Relaxed point defects in BiSbS3 (Pnma)

Each is one defect in a periodic cell, named by the atoms that it adds and removes. Nearby atoms may have rearranged, and its site needn't be the most stable one. Unless it was free, the lattice is the bulk crystal's, which may come from another functional.

One S vacancy (Bi12S35Sb12, charge +2), loosely relaxed in r2SCAN+rVV10:
59
Lattice="0 0 11.1331 11.3287 0 0 0 11.8002 0" pbc="T T T"
Sb 7.338 2.981 0.405
Sb 7.381 6.889 0.434
Sb 7.339 10.804 0.396
S 1.392 6.874 0.734
S 1.37 2.852 0.784
S 1.36 10.884 0.77
S 5.089 2.955 1.407
S 5.1 6.889 1.403
S 5.084 10.814 1.394
Bi 11.094 0.974 1.655
Bi 0.038 4.878 1.918
Bi 0.025 8.871 1.911
S 8.031 0.982 2.076
S 8.03 4.917 2.091
S 8.032 8.854 2.085
S 2.336 8.821 3.437
S 2.337 4.935 3.451
Bi 5.862 1 3.717
Bi 5.804 4.929 3.666
Bi 5.808 8.866 3.67
S 10.802 2.913 4.191
S 10.782 6.887 4.189
S 10.797 10.86 4.187
S 7.111 2.981 4.937
S 7.074 6.903 4.929
S 7.112 10.826 4.938
Sb 1.799 6.879 5.013
Sb 1.665 3.166 5.277
Sb 1.665 10.576 5.251
Sb 9.649 1.005 6.04
Sb 9.595 4.939 5.969
Sb 9.6 8.87 5.963
S 4.238 0.96 6.162
S 4.25 4.886 6.207
S 4.249 8.837 6.206
S 0.652 4.85 6.871
S 0.652 8.93 6.874
S 0.596 0.996 7.021
Bi 5.523 2.912 7.438
Bi 5.521 10.82 7.44
Bi 5.529 6.865 7.462
S 9.159 6.893 7.634
S 9.046 3 7.69
S 9.047 10.79 7.684
S 3.274 2.945 9.024
S 3.302 6.878 9.035
S 3.274 10.814 9.028
Bi 11.291 2.969 9.211
Bi 11.297 10.817 9.207
Bi 0.013 6.889 9.416
S 6.204 0.978 9.725
S 6.212 4.904 9.731
S 6.215 8.851 9.734
S 9.885 1.004 10.377
S 9.964 4.954 10.478
S 9.97 8.85 10.472
Sb 3.921 0.963 10.681
Sb 3.937 4.902 10.697
Sb 3.944 8.829 10.71

One S vacancy (Bi12S35Sb12, charge -2), relaxed in r2SCAN+rVV10:
59
Lattice="0 0 11.1331 11.3287 0 0 0 11.8002 0" pbc="T T T"
Sb 7.347 2.911 0.353
Sb 7.341 6.914 0.421
Sb 7.337 10.765 0.398
S 1.404 2.919 0.705
S 1.394 6.863 0.717
S 1.336 10.78 0.744
S 5.11 3.017 1.436
S 5.05 6.896 1.404
S 5.078 10.798 1.434
Bi 0.1 4.891 1.925
Bi 0.07 0.942 2.001
Bi 0.018 8.83 1.984
S 8.012 0.978 2.058
S 8.031 4.963 2.099
S 7.992 8.852 2.133
S 2.381 0.992 3.482
Bi 5.763 1.018 3.513
S 2.37 4.911 3.457
S 2.336 8.861 3.454
Bi 5.84 4.919 3.662
Bi 5.686 8.814 3.729
S 10.737 10.838 4.128
S 10.822 2.951 4.239
S 10.779 6.878 4.215
S 7.121 2.928 4.853
S 7.12 6.907 4.933
S 6.861 10.91 4.963
Sb 1.792 3.058 5.162
Sb 1.795 6.985 5.162
Sb 1.842 10.913 5.166
Sb 9.649 4.883 6.044
Sb 9.66 0.904 6.062
S 4.204 8.536 6.117
Sb 9.635 8.822 6.052
S 4.319 4.756 6.223
Bi 4.797 11.471 6.724
S 0.641 0.949 6.984
S 0.613 4.89 6.976
S 0.609 8.822 6.968
Bi 5.654 2.695 7.327
Bi 5.597 6.782 7.352
S 9.052 2.911 7.701
S 9.051 6.864 7.702
S 9.021 10.786 7.711
S 3.363 2.88 8.965
S 3.315 6.867 9.008
S 3.172 10.909 9.062
Bi 11.288 2.95 9.3
Bi 11.299 6.898 9.305
Bi 11.29 10.826 9.294
S 6.22 8.879 9.739
S 6.25 4.918 9.79
S 6.239 0.996 9.865
S 9.956 0.998 10.481
S 9.959 4.925 10.481
S 9.949 8.84 10.489
Sb 3.959 4.919 10.648
Sb 3.961 8.858 10.643
Sb 3.899 0.997 10.671

One S vacancy (Bi12S35Sb12, charge -1, atomic moments summing to 0.7 μB), relaxed in r2SCAN+rVV10:
59
Lattice="0 0 11.1331 11.3287 0 0 0 11.8002 0" pbc="T T T"
Sb 7.367 2.938 0.328
Sb 7.359 6.902 0.426
Sb 7.347 10.73 0.367
S 1.43 2.936 0.703
S 1.396 6.869 0.725
S 1.366 10.772 0.729
S 5.132 3.004 1.414
S 5.062 6.899 1.404
S 5.1 10.801 1.419
Bi 0.127 0.971 1.931
Bi 0.094 4.9 1.948
Bi 0.011 8.827 1.946
S 8.044 0.958 2.057
S 8.033 4.946 2.096
S 8.002 8.86 2.136
Bi 5.842 1.045 3.435
S 2.402 0.976 3.502
S 2.363 4.912 3.467
S 2.312 8.87 3.46
Bi 5.836 4.915 3.673
Bi 5.702 8.811 3.729
S 10.812 2.954 4.24
S 10.765 6.881 4.215
S 10.735 10.834 4.163
S 7.11 2.934 4.871
S 7.127 6.898 4.924
S 6.812 10.922 5.021
Sb 1.714 10.864 5.112
Sb 1.774 3.063 5.167
Sb 1.78 6.977 5.169
Sb 9.649 4.89 6.038
Sb 9.621 0.936 6.108
S 4.197 8.536 6.113
Sb 9.612 8.814 6.07
S 4.314 4.762 6.221
Bi 4.704 11.458 6.743
S 0.605 0.946 6.996
S 0.613 4.89 6.975
S 0.601 8.838 6.952
Bi 5.6 6.782 7.339
Bi 5.634 2.711 7.355
S 9.037 2.925 7.725
S 9.055 6.868 7.71
S 9.005 10.794 7.736
S 3.359 2.892 8.971
S 3.33 6.862 9.013
S 3.21 10.899 9.065
Bi 11.296 2.958 9.289
Bi 11.303 6.891 9.317
Bi 11.28 10.83 9.272
S 6.238 8.863 9.746
S 6.247 0.991 9.82
S 6.262 4.917 9.798
S 9.974 1.003 10.502
S 9.965 4.93 10.486
S 9.951 8.843 10.488
Sb 3.961 4.915 10.647
Sb 3.924 0.994 10.674
Sb 3.982 8.821 10.666

One Bi vacancy (Bi11S36Sb12, charge -3), relaxed in r2SCAN+rVV10:
59
Lattice="0 0 11.1331 11.3287 0 0 0 11.8002 0" pbc="T T T"
Sb 7.313 6.894 0.431
Sb 7.382 2.941 0.483
S 1.56 3.136 0.481
S 1.56 10.594 0.472
Sb 7.39 10.858 0.487
S 1.357 6.861 0.68
S 5.052 2.964 1.371
S 5.067 6.887 1.442
S 5.059 10.811 1.364
Bi 0.153 4.814 1.806
Bi 0.159 8.93 1.811
S 7.924 0.993 2.147
S 7.977 4.905 2.128
S 7.984 8.87 2.125
S 2.319 0.988 3.431
S 2.353 4.877 3.477
S 2.356 8.88 3.467
Bi 5.613 1.007 3.684
Bi 5.729 4.962 3.685
Bi 5.735 8.854 3.676
S 10.771 6.89 4.182
S 10.764 10.816 4.238
S 10.76 2.961 4.251
S 7.022 2.954 4.86
S 7.042 6.913 4.906
S 7.024 10.87 4.859
Sb 1.752 2.856 5.084
Sb 1.752 10.901 5.072
Sb 1.681 6.873 5.165
Sb 9.654 1.001 5.977
Sb 9.652 4.861 5.953
Sb 9.654 8.936 5.962
S 4.347 0.963 6.299
S 4.307 4.872 6.26
S 4.314 8.852 6.255
S 0.598 0.981 6.959
S 0.568 4.972 6.989
S 0.567 8.808 6.997
Bi 5.691 2.958 7.458
Bi 5.697 10.771 7.452
S 8.99 2.953 7.644
Bi 5.553 6.866 7.553
S 8.947 6.896 7.662
S 8.991 10.838 7.653
S 3.382 2.938 8.972
S 3.24 6.882 8.98
S 3.386 10.826 8.971
Bi 11.129 6.893 9.163
Bi 11.254 2.928 9.385
Bi 11.256 10.859 9.375
S 6.217 4.939 9.746
S 6.225 8.825 9.733
S 6.248 0.983 9.762
S 9.868 4.893 10.492
S 9.879 8.905 10.49
S 10.018 0.994 10.61
Sb 3.941 0.975 10.671
Sb 3.827 4.835 10.685
Sb 3.836 8.913 10.677

One Sb vacancy (Bi12S36Sb11, charge -3), loosely relaxed in r2SCAN+rVV10:
59
Lattice="0 0 11.1331 11.3287 0 0 0 11.8002 0" pbc="T T T"
Sb 7.247 2.814 0.233
Sb 7.253 10.943 0.254
Sb 7.46 6.892 0.591
S 1.398 2.938 0.696
S 1.372 6.856 0.7
S 1.391 10.774 0.698
S 5.117 2.982 1.452
S 5.178 6.891 1.485
S 5.118 10.81 1.458
Bi 0.067 0.965 1.862
Bi 0.028 4.883 1.882
Bi 0.023 8.841 1.881
S 8.022 0.991 2.02
S 8.151 4.985 2.141
S 8.141 8.808 2.142
S 2.316 0.974 3.441
S 2.312 4.91 3.439
S 2.31 8.833 3.439
Bi 5.831 1.004 3.609
Bi 5.895 4.892 3.587
Bi 5.876 8.906 3.593
S 10.735 2.94 4.194
S 10.757 6.877 4.217
S 10.736 10.817 4.186
S 7.068 10.877 4.948
S 7.074 2.931 4.957
S 7.099 6.91 4.985
Sb 1.711 2.924 5.1
Sb 1.736 6.856 5.106
Sb 1.709 10.792 5.095
Sb 9.591 4.939 6.039
Sb 9.593 8.865 6.036
Sb 9.573 1.003 6.074
S 4.161 0.969 6.211
S 4.276 4.912 6.159
S 4.274 8.833 6.165
S 0.579 0.987 6.941
S 0.576 4.909 6.942
S 0.579 8.858 6.936
Bi 5.543 6.869 7.385
Bi 5.36 2.914 7.567
Bi 5.365 10.828 7.558
S 9.03 2.968 7.721
S 9.038 6.894 7.713
S 9.032 10.812 7.719
S 3.174 3.046 9.035
S 3.287 6.892 9.028
S 3.181 10.738 9.036
Bi 0.029 2.973 9.241
Bi 0.028 10.821 9.237
Bi 11.327 6.896 9.257
S 6.186 4.874 9.692
S 6.187 8.899 9.701
S 6.309 0.987 9.803
S 9.985 4.941 10.436
S 9.986 8.869 10.439
S 10.027 1.001 10.453
Sb 3.892 4.824 10.622
Sb 3.886 8.947 10.615

One Sb vacancy (Bi12S36Sb11, charge -2, atomic moments summing to 0.7 μB), relaxed in r2SCAN+rVV10:
59
Lattice="0 0 11.1331 11.3287 0 0 0 11.8002 0" pbc="T T T"
Sb 7.255 2.825 0.288
Sb 7.181 10.93 0.352
Sb 7.438 6.895 0.557
S 1.421 2.943 0.683
S 1.393 6.863 0.68
S 1.407 10.779 0.681
S 5.108 2.996 1.455
S 5.173 6.895 1.478
S 5.048 10.793 1.504
Bi 0.093 0.97 1.857
Bi 0.061 4.89 1.868
Bi 0.052 8.847 1.863
S 7.994 0.954 2.056
S 8.13 4.969 2.11
S 8.103 8.861 2.112
S 2.327 0.973 3.442
S 2.327 4.919 3.44
S 2.318 8.833 3.44
Bi 5.877 4.895 3.587
Bi 5.831 8.897 3.611
Bi 5.766 1.001 3.665
S 10.745 2.946 4.178
S 10.754 6.881 4.215
S 10.745 10.816 4.175
S 7.09 2.927 4.919
S 7.122 6.908 4.946
S 7.05 10.877 4.938
Sb 1.711 2.925 5.098
Sb 1.731 6.862 5.105
Sb 1.707 10.793 5.101
Sb 9.602 4.939 6.028
Sb 9.599 8.869 6.022
Sb 9.582 1.002 6.056
S 4.177 0.982 6.222
S 4.292 4.914 6.173
S 4.288 8.821 6.169
S 0.583 0.989 6.93
S 0.581 4.911 6.942
S 0.576 8.862 6.934
Bi 5.587 6.87 7.378
Bi 5.415 2.941 7.53
Bi 5.391 10.818 7.53
S 9.032 2.956 7.714
S 9.034 6.897 7.699
S 9.025 10.829 7.707
S 3.331 6.873 9.01
S 3.193 10.721 8.998
S 3.262 2.997 9.062
Bi 0.017 2.969 9.239
Bi 11.306 6.901 9.248
Bi 0.013 10.831 9.233
S 6.228 4.866 9.72
S 6.204 8.912 9.718
S 6.152 0.961 9.945
S 9.981 4.939 10.432
S 9.972 8.886 10.435
S 10.01 1.008 10.456
Sb 3.92 4.818 10.633
Sb 3.872 8.934 10.585

One interstitial S atom (Bi12S37Sb12, charge -2), relaxed in r2SCAN+rVV10:
61
Lattice="0 0 11.1331 11.3287 0 0 0 11.8002 0" pbc="T T T"
Sb 7.685 2.974 0.268
Sb 7.395 6.886 0.418
Sb 7.404 10.841 0.41
S 1.38 6.919 0.634
S 1.37 10.753 0.634
S 1.35 2.938 0.766
S 5.371 2.907 0.992
S 5.095 6.851 1.302
S 5.101 10.836 1.299
Bi 0.033 8.842 1.814
Bi 0.014 4.924 1.93
S 8.077 1.013 2.019
Bi 11.327 0.965 1.954
S 8.039 4.865 2.026
S 7.992 8.851 2.075
S 3.792 2.949 3.225
S 2.167 0.602 3.537
S 2.201 8.85 3.523
S 2.179 5.313 3.561
Bi 5.674 1.053 3.679
Bi 5.629 4.883 3.72
Bi 5.76 8.861 3.74
S 10.875 2.953 4.013
S 10.58 6.985 4.33
S 10.583 10.726 4.324
S 7.095 2.979 4.842
Sb 1.951 2.973 4.907
S 7.108 6.992 4.94
S 7.091 10.752 4.925
Sb 1.57 7.012 5.247
Sb 1.565 10.71 5.22
Sb 9.437 8.858 6.023
S 4.297 0.943 6.144
Sb 9.583 0.975 6.129
Sb 9.593 4.962 6.11
S 4.295 4.908 6.175
S 4.221 8.812 6.162
S 0.53 0.98 7.047
S 0.537 4.928 7.034
S 0.365 8.849 7.102
Bi 5.607 2.92 7.393
Bi 5.603 6.907 7.414
Bi 5.585 10.763 7.398
S 8.984 2.961 7.767
S 8.909 6.785 7.753
S 8.892 10.929 7.755
S 3.341 2.935 8.937
S 3.31 6.864 8.963
S 3.297 10.79 8.956
Bi 11.294 2.96 9.232
Bi 11.263 6.901 9.236
Bi 11.255 10.816 9.24
S 6.264 0.902 9.559
S 6.281 4.945 9.581
S 6.233 8.831 9.668
S 9.996 1.008 10.473
S 9.992 4.935 10.479
S 9.87 8.861 10.453
Sb 4.033 0.975 10.637
Sb 4.043 4.851 10.641
Sb 3.931 8.817 10.613

One interstitial S atom (Bi12S37Sb12, charge -1, atomic moments summing to 0.7 μB), relaxed in r2SCAN+rVV10:
61
Lattice="0 0 11.1331 11.3287 0 0 0 11.8002 0" pbc="T T T"
Sb 7.652 2.975 0.3
Sb 7.393 6.89 0.422
Sb 7.398 10.836 0.422
S 1.377 6.91 0.636
S 1.375 10.759 0.633
S 1.34 2.939 0.723
S 5.35 2.928 1.079
S 5.1 6.846 1.336
S 5.103 10.842 1.344
Bi 0.032 8.84 1.821
Bi 0.024 0.965 1.919
Bi 0.028 4.922 1.913
S 8.076 1.015 2.042
S 8.056 4.875 2.046
S 7.989 8.844 2.087
S 3.599 2.93 3.222
S 2.21 0.632 3.525
S 2.227 8.85 3.516
S 2.222 5.265 3.563
Bi 5.727 1.048 3.67
Bi 5.7 4.866 3.698
Bi 5.728 8.851 3.688
S 10.848 2.947 4.046
S 10.63 6.96 4.283
S 10.63 10.758 4.291
S 7.1 2.966 4.863
S 7.058 6.927 4.881
S 7.061 10.785 4.869
Sb 1.86 2.983 4.999
Sb 1.6 7.023 5.239
Sb 1.604 10.707 5.222
Sb 9.467 8.89 6
Sb 9.597 0.988 6.089
Sb 9.595 4.967 6.09
S 4.294 0.936 6.152
S 4.301 4.895 6.176
S 4.239 8.813 6.171
S 0.534 0.97 7.037
S 0.534 4.947 7.034
S 0.396 8.858 7.046
Bi 5.591 2.914 7.411
Bi 5.593 6.884 7.418
Bi 5.575 10.773 7.413
S 8.986 2.966 7.741
S 8.916 6.842 7.719
S 8.918 10.883 7.716
S 3.339 2.933 8.963
S 3.313 6.871 8.972
S 3.307 10.791 8.974
Bi 11.28 2.962 9.219
Bi 11.245 6.904 9.245
Bi 11.254 10.817 9.252
S 6.268 0.918 9.605
S 6.277 4.93 9.606
S 6.237 8.832 9.694
S 9.974 0.998 10.455
S 9.974 4.945 10.462
S 9.868 8.868 10.462
Sb 4.032 4.863 10.649
Sb 3.938 8.812 10.625
Sb 4.026 0.971 10.654

One interstitial Bi atom (Bi13S36Sb12, charge +5), loosely relaxed in r2SCAN+rVV10:
61
Lattice="0 0 11.1331 11.3287 0 0 0 11.8002 0" pbc="T T T"
Sb 7.449 6.887 0.332
Sb 7.383 3.031 0.431
Sb 7.374 10.773 0.352
S 1.328 2.818 0.705
S 1.345 10.946 0.707
S 1.442 6.897 0.819
S 5.082 6.905 1.249
S 5.1 3.094 1.413
S 5.115 10.739 1.42
Bi 3.181 0.977 1.618
Bi 10.908 1.013 1.62
S 8.012 1.033 2.029
S 8.043 8.851 2.024
Bi 0.102 4.933 2.05
S 8.007 4.963 2.057
Bi 0.15 8.869 2.08
S 2.367 4.751 3.489
S 2.443 8.774 3.562
Bi 5.874 8.872 3.637
Bi 5.777 5.015 3.684
Bi 5.938 1.021 3.786
S 1.498 0.533 3.896
S 10.846 6.82 4.157
S 11.153 11.124 4.202
S 10.638 2.996 4.325
S 7.146 3.06 4.884
S 7.137 6.94 4.921
S 7.224 10.833 4.873
Sb 1.834 6.636 5.085
Sb 1.537 2.906 5.422
Sb 2.144 10.238 5.614
Sb 9.583 4.97 5.984
S 4.357 0.956 6.113
Sb 9.587 1.093 6.068
S 4.298 4.953 6.191
Sb 9.677 8.81 6.158
S 4.343 8.865 6.181
S 0.585 4.887 6.951
S 0.51 1.064 7.1
S 0.686 8.716 7.078
Bi 5.648 2.981 7.308
Bi 5.741 10.824 7.346
Bi 5.624 6.827 7.504
S 8.936 3.047 7.705
S 9.081 6.984 7.74
S 9.019 10.736 7.715
S 3.205 3.01 8.765
S 3.256 10.801 8.78
S 3.322 6.925 9
Bi 11.186 3.009 9.175
Bi 11.239 10.796 9.202
Bi 0.014 6.896 9.516
S 6.28 1.01 9.551
S 6.216 4.936 9.657
S 6.239 8.906 9.702
Sb 3.925 1.021 9.913
S 9.808 0.995 10.326
S 9.947 4.97 10.565
S 10.043 8.904 10.624
Sb 3.97 5.032 10.702
Sb 3.977 8.785 10.695

One interstitial Bi atom (Bi13S36Sb12, charge +3), loosely relaxed in r2SCAN+rVV10:
61
Lattice="0 0 11.1331 11.3287 0 0 0 11.8002 0" pbc="T T T"
Sb 7.42 3.036 0.46
Sb 7.488 6.965 0.459
Sb 7.391 10.852 0.498
S 1.413 10.833 0.64
S 1.391 2.901 0.658
S 1.474 6.868 0.702
Bi 3.488 0.987 0.993
S 5.227 6.898 1.459
S 5.193 3.005 1.613
S 5.169 10.78 1.643
Bi 0.005 0.967 1.927
Bi 0.119 4.924 1.948
Bi 0.14 8.827 1.937
S 8.151 4.825 2.08
S 8.145 8.979 2.085
S 8.123 0.977 2.186
S 2.478 0.973 3.431
S 2.41 4.925 3.462
S 2.42 8.828 3.46
Bi 6.035 1.001 3.741
Bi 5.873 4.954 3.752
Bi 5.86 8.815 3.756
S 10.822 6.889 4.146
S 10.823 2.937 4.175
S 10.818 10.824 4.178
S 7.3 6.892 4.886
S 7.119 2.978 5.065
Sb 1.802 6.878 5.101
S 7.106 10.817 5.058
Sb 1.737 3.105 5.189
Sb 1.734 10.645 5.183
Sb 9.644 0.995 6.041
Sb 9.645 4.945 6.021
Sb 9.646 8.833 5.992
S 4.419 5.004 6.145
S 4.429 8.714 6.14
S 4.146 0.944 6.602
S 0.639 4.879 6.903
S 0.631 8.882 6.892
S 0.608 0.986 6.984
Bi 5.777 6.864 7.384
Bi 5.653 3.072 7.582
Bi 5.691 10.666 7.563
S 9.019 2.971 7.701
S 9.142 6.888 7.682
S 9.012 10.801 7.688
S 3.229 10.157 8.704
S 3.216 3.544 8.759
Sb 3.209 0.926 8.955
S 3.468 6.87 9.072
Bi 11.24 2.952 9.234
Bi 11.215 10.843 9.223
Bi 0.051 6.898 9.343
S 5.597 0.941 9.717
S 6.332 4.909 9.833
S 6.334 8.837 9.837
S 9.921 1 10.518
S 10.019 4.96 10.488
S 10.023 8.846 10.493
Sb 3.993 4.996 10.71
Sb 3.993 8.747 10.7

One interstitial Bi atom (Bi13S36Sb12, charge +4, atomic moments summing to 0.7 μB), loosely relaxed in r2SCAN+rVV10:
61
Lattice="0 0 11.1331 11.3287 0 0 0 11.8002 0" pbc="T T T"
Sb 7.409 3.019 0.475
Sb 7.462 6.931 0.453
Sb 7.391 10.818 0.501
S 1.406 10.839 0.638
S 1.393 2.896 0.651
S 1.475 6.87 0.709
Bi 3.48 0.981 0.979
S 5.163 6.889 1.415
S 5.171 3.009 1.605
S 5.159 10.766 1.634
Bi 0 0.972 1.95
Bi 0.152 8.83 1.95
Bi 0.135 4.928 1.962
S 8.089 4.845 2.102
S 8.08 8.939 2.107
S 8.106 0.981 2.177
S 2.478 0.977 3.413
S 2.416 4.932 3.481
S 2.426 8.828 3.482
Bi 6.014 0.99 3.717
Bi 5.835 4.952 3.758
Bi 5.813 8.809 3.759
S 10.822 2.935 4.184
S 10.827 6.891 4.155
S 10.823 10.833 4.19
S 7.241 6.887 4.908
S 7.143 2.984 5.021
S 7.117 10.799 5.017
Sb 1.797 6.88 5.132
Sb 1.736 3.114 5.194
Sb 1.738 10.645 5.195
Sb 9.684 0.999 6.049
Sb 9.646 4.958 6.012
Sb 9.646 8.836 5.99
S 4.411 4.957 6.221
S 4.419 8.749 6.228
S 4.257 0.947 6.536
S 0.634 4.884 6.909
S 0.629 8.883 6.896
S 0.635 0.99 7.04
Bi 5.777 6.859 7.432
Bi 5.81 3.053 7.516
Bi 5.817 10.677 7.529
S 9.011 2.982 7.693
S 9.123 6.893 7.68
S 9.003 10.801 7.685
S 3.22 10.213 8.649
S 3.21 3.517 8.669
Sb 3.347 0.955 8.87
S 3.441 6.868 9.061
Bi 11.216 2.967 9.261
Bi 11.197 10.837 9.254
Bi 0.009 6.901 9.366
S 5.685 0.961 9.688
S 6.317 4.9 9.814
S 6.311 8.84 9.83
S 9.911 1.008 10.52
S 9.986 4.969 10.52
S 9.988 8.846 10.529
Sb 3.996 4.995 10.709
Sb 3.98 8.743 10.707

One interstitial Bi atom (Bi13S36Sb12, charge +2, atomic moments summing to 0.6 μB), loosely relaxed in r2SCAN+rVV10:
61
Lattice="0 0 11.1331 11.3287 0 0 0 11.8002 0" pbc="T T T"
Sb 7.476 6.92 0.419
Sb 7.448 3.005 0.459
Sb 7.432 10.817 0.482
S 1.374 2.88 0.702
S 1.465 6.874 0.72
S 1.383 10.858 0.696
Bi 3.444 0.976 0.974
S 5.201 3.001 1.537
S 5.234 6.886 1.457
S 5.187 10.764 1.565
Bi 11.254 0.976 1.981
Bi 0.138 4.941 1.988
Bi 0.142 8.814 1.988
S 8.155 4.813 2.075
S 8.146 8.957 2.081
S 8.097 0.972 2.175
S 2.404 4.905 3.486
S 2.403 8.86 3.488
S 2.295 0.982 3.562
Bi 5.869 4.954 3.703
Bi 5.858 8.806 3.71
Bi 5.959 0.993 3.765
S 10.794 2.969 4.229
S 10.818 6.887 4.169
S 10.792 10.806 4.229
S 7.286 6.886 4.853
S 7.153 2.974 4.996
S 7.14 10.815 4.992
Sb 1.797 6.884 5.135
Sb 1.734 3.038 5.218
Sb 1.732 10.728 5.22
Sb 9.633 8.843 6.047
Sb 9.632 1.001 6.055
S 4.407 4.999 6.105
Sb 9.635 4.95 6.062
S 4.411 8.708 6.098
S 4.277 0.95 6.43
S 0.606 8.852 6.95
S 0.603 0.988 6.997
S 0.611 4.92 6.963
Bi 5.746 6.86 7.363
Bi 5.688 3.036 7.47
Bi 5.705 10.7 7.473
S 9.021 2.97 7.721
S 9.086 6.896 7.733
S 9.012 10.815 7.712
S 3.252 10.19 8.706
S 3.251 3.521 8.756
S 3.457 6.864 9.045
Sb 3.314 0.95 9.138
Bi 11.26 2.969 9.256
Bi 0.021 6.909 9.332
Bi 11.239 10.846 9.254
S 5.778 0.95 9.55
S 6.348 4.925 9.819
S 6.347 8.819 9.819
S 9.928 1.012 10.507
S 10.025 4.95 10.509
S 10.023 8.874 10.515
Sb 4.014 4.986 10.683
Sb 4.002 8.762 10.653

One interstitial Sb atom (Bi12S36Sb13, charge +5), relaxed in r2SCAN+rVV10:
61
Lattice="0 0 11.1331 11.3287 0 0 0 11.8002 0" pbc="T T T"
Sb 7.398 7.024 0.411
Sb 7.392 10.746 0.43
S 1.371 6.854 0.63
S 1.364 10.765 0.625
S 1.475 2.911 0.665
S 5.103 6.877 1.346
S 5.102 10.852 1.369
S 5.102 2.965 1.581
Bi 0.038 8.816 1.754
Bi 0.13 0.971 1.911
Bi 0.153 4.866 1.938
Sb 7.45 2.953 2.01
S 7.981 8.866 2.117
S 8.202 0.694 2.39
S 8.186 5.218 2.362
S 2.34 0.898 3.513
S 2.355 4.95 3.52
S 2.222 8.825 3.515
Bi 5.687 8.882 3.743
Bi 5.461 5.107 3.838
Bi 5.403 0.858 3.862
S 10.756 2.93 4.141
S 10.701 6.828 4.31
S 10.688 10.833 4.301
S 6.988 2.983 4.551
S 7.019 6.965 4.939
S 6.997 10.821 4.941
Sb 1.662 2.905 5.168
Sb 1.72 6.864 5.179
Sb 1.71 10.755 5.17
Sb 9.621 0.79 5.947
Sb 9.626 5.073 5.962
Sb 9.547 8.828 6.093
S 4.193 0.92 6.272
S 4.225 4.965 6.254
S 4.221 8.851 6.281
S 0.525 1.007 6.997
S 0.534 4.861 6.996
S 0.52 8.839 7.088
Bi 5.399 2.946 7.537
Bi 5.592 6.926 7.458
Bi 5.592 10.77 7.462
S 8.944 6.864 7.713
S 8.937 10.809 7.704
S 8.775 2.956 7.846
S 3.282 2.957 9.048
S 3.363 6.853 9.086
S 3.359 10.875 9.09
Bi 0.106 2.945 9.244
Bi 11.231 6.893 9.176
Bi 11.222 10.79 9.178
S 6.284 4.887 9.645
S 6.288 1.037 9.674
S 6.246 8.867 9.803
Sb 8.047 2.981 10.176
S 9.91 8.841 10.44
S 9.944 1.096 10.527
S 9.95 4.825 10.535
Sb 3.977 0.959 10.741
Sb 3.989 4.976 10.75
Sb 3.916 8.861 10.766

One interstitial Sb atom (Bi12S36Sb13, charge +3), loosely relaxed in r2SCAN+rVV10:
61
Lattice="0 0 11.1331 11.3287 0 0 0 11.8002 0" pbc="T T T"
Sb 7.398 6.891 0.3
Sb 7.399 3.029 0.36
Sb 7.383 10.753 0.355
S 1.349 2.785 0.788
S 1.397 6.877 0.776
S 1.352 10.954 0.789
S 5.048 6.874 1.225
S 5.115 3.011 1.371
S 5.109 10.746 1.388
Sb 3.153 0.966 1.514
S 8.035 0.978 2.032
Bi 11.036 0.981 2.032
S 7.995 4.943 2.019
S 7.993 8.813 2.018
Bi 0.094 4.937 2.07
Bi 0.086 8.812 2.071
S 2.336 4.889 3.539
S 2.329 8.882 3.539
Bi 5.762 4.949 3.628
Bi 5.771 8.837 3.632
Bi 5.919 0.999 3.695
S 1.986 0.984 3.78
S 10.763 6.884 4.164
S 10.681 3.017 4.316
S 10.681 10.763 4.322
S 7.148 3.03 4.839
S 7.115 6.892 4.846
S 7.148 10.774 4.835
Sb 1.732 6.885 5.155
Sb 1.623 3.1 5.362
Sb 1.625 10.674 5.355
S 4.374 0.952 6.111
Sb 9.584 1.004 6.062
S 4.294 4.928 6.143
Sb 9.529 4.967 6.125
S 4.293 8.782 6.138
Sb 9.533 8.842 6.123
S 0.518 0.994 7.043
S 0.529 4.969 7.009
S 0.53 8.805 7.009
Bi 5.667 2.965 7.28
Bi 5.664 10.759 7.277
Bi 5.628 6.864 7.353
S 8.968 2.988 7.741
S 8.966 10.807 7.739
S 8.971 6.896 7.819
S 3.236 2.99 8.717
S 3.231 10.75 8.715
S 3.32 6.873 8.969
Bi 11.203 2.96 9.266
Bi 11.207 10.854 9.258
Bi 11.262 6.908 9.421
S 6.33 0.964 9.465
S 6.227 4.877 9.68
S 6.22 8.869 9.687
Sb 3.968 0.966 9.875
S 9.89 1.008 10.503
S 9.98 4.917 10.584
Sb 3.958 4.969 10.646
Sb 3.941 8.762 10.631
S 9.987 8.911 10.581

One interstitial Sb atom (Bi12S36Sb13, charge +4, atomic moments summing to 0.7 μB), relaxed in r2SCAN+rVV10:
61
Lattice="0 0 11.1331 11.3287 0 0 0 11.8002 0" pbc="T T T"
Sb 7.394 6.992 0.469
Sb 7.395 10.747 0.486
S 1.446 2.911 0.668
S 1.356 6.851 0.654
S 1.349 10.767 0.652
S 5.064 6.899 1.342
S 5.07 10.822 1.361
S 5.328 2.974 1.574
Bi 0.018 8.816 1.775
Bi 0.111 0.964 1.934
Sb 7.72 2.959 2.048
Bi 0.132 4.873 1.952
S 7.952 8.856 2.133
S 8.13 5.433 2.434
S 8.138 0.476 2.453
S 2.336 0.916 3.49
S 2.345 4.939 3.5
S 2.227 8.825 3.506
Bi 5.511 0.871 3.785
Bi 5.546 5.088 3.764
Bi 5.636 8.88 3.797
S 10.742 2.929 4.148
S 10.72 6.835 4.302
S 10.713 10.831 4.288
S 7.096 2.982 4.549
S 6.981 6.994 5.003
S 6.972 10.785 5
Sb 1.672 2.906 5.148
Sb 1.728 6.863 5.18
Sb 1.723 10.759 5.164
Sb 9.627 0.789 5.957
Sb 9.621 5.083 5.972
Sb 9.558 8.835 6.092
S 4.202 0.95 6.209
S 4.227 4.939 6.201
S 4.157 8.856 6.305
S 0.53 1.005 6.995
S 0.533 4.87 6.993
S 0.535 8.839 7.065
Bi 5.366 2.95 7.501
Bi 5.543 6.924 7.481
Bi 5.539 10.785 7.489
S 8.952 6.879 7.716
S 8.947 10.804 7.71
S 8.802 2.953 7.79
S 3.265 2.955 9.045
S 3.293 6.807 9.092
S 3.294 10.924 9.101
Bi 11.247 6.894 9.202
Bi 11.235 10.794 9.198
Bi 0.09 2.946 9.267
S 6.262 1.007 9.639
S 6.257 4.91 9.606
S 6.18 8.861 9.729
Sb 8.01 2.974 10.112
S 9.913 8.844 10.448
S 9.943 1.067 10.507
S 9.948 4.852 10.516
Sb 3.992 0.976 10.743
Sb 3.997 4.955 10.743
Sb 3.903 8.858 10.736
